Relaxed crystal structures

Sc3MgB8 (P6/mmm), relaxed in r2SCAN:
{"group": "P6/mmm", "cell": {"a": 6.247, "c": 3.525}, "sites": [["Mg", "1a", 0, 0, 0], ["Sc", "3f", 0.5, 0, 0], ["B", "2d", "1/3", "2/3", 0.5], ["B", "6m", 0.1662, 0.3324, 0.5]]}

Sc3TiB8 (P6/mmm), relaxed in r2SCAN:
{"group": "P6/mmm", "cell": {"a": 6.228, "c": 3.444}, "sites": [["Ti", "1a", 0, 0, 0], ["Sc", "3f", 0.5, 0, 0], ["B", "2d", "1/3", "2/3", 0.5], ["B", "6m", 0.1636, 0.3272, 0.5]]}

Sc3TiB8 (P6/mmm), relaxed in r2SCAN:
{"group": "P6/mmm", "cell": {"a": 3.106, "c": 13.842}, "sites": [["Ti", "1a", 0, 0, 0], ["Sc", "2e", 0, 0, 0.2444], ["Sc", "1b", 0, 0, 0.5], ["B", "4h", "1/3", "2/3", 0.1153], ["B", "4h", "1/3", "2/3", 0.3721]]}

Sc3VB8 (P6/mmm), relaxed in r2SCAN:
{"group": "P6/mmm", "cell": {"a": 6.184, "c": 3.405}, "sites": [["V", "1a", 0, 0, 0], ["Sc", "3f", 0.5, 0, 0], ["B", "2d", "1/3", "2/3", 0.5], ["B", "6m", 0.1623, 0.3246, 0.5]]}

Sc3AlB8 (P6/mmm), relaxed in r2SCAN:
{"group": "P6/mmm", "cell": {"a": 6.205, "c": 3.455}, "sites": [["Al", "1a", 0, 0, 0], ["Sc", "3f", 0.5, 0, 0], ["B", "2d", "1/3", "2/3", 0.5], ["B", "6m", 0.1657, 0.3314, 0.5]]}

Sc3MgB8 (P6/mmm), relaxed in r2SCAN:
{"group": "P6/mmm", "cell": {"a": 3.13, "c": 14.061}, "sites": [["Mg", "1a", 0, 0, 0], ["Sc", "2e", 0, 0, 0.2478], ["Sc", "1b", 0, 0, 0.5], ["B", "4h", "1/3", "2/3", 0.126], ["B", "4h", "1/3", "2/3", 0.3746]]}

Sc3TiB8 (Fmmm), relaxed in r2SCAN:
{"group": "Fmmm", "cell": {"a": 6.221, "b": 10.783, "c": 6.898}, "sites": [["Ti", "4a", 0, 0, 0], ["Sc", "4b", 0, 0, 0.5], ["Sc", "8e", 0.25, 0.25, 0], ["B", "16m", 0, 0.1649, 0.2484], ["B", "16k", 0.25, 0.082, 0.25]]}

Sc3TiB8 (Cmmm), relaxed in r2SCAN:
{"group": "Cmmm", "cell": {"a": 13.369, "b": 10.222, "c": 3.49}, "sites": [["Ti", "4g", 0.1728, 0, 0], ["Sc", "4g", 0.3873, 0, 0], ["Sc", "4i", 0, 0.1975, 0], ["Sc", "4e", 0.25, 0.25, 0], ["B", "4h", 0.0625, 0, 0.5], ["B", "8q", 0.1397, 0.1458, 0.5], ["B", "8q", 0.2706, 0.0862, 0.5], ["B", "8q", 0.3833, 0.1822, 0.5], ["B", "4j", 0, 0.3999, 0.5]]}
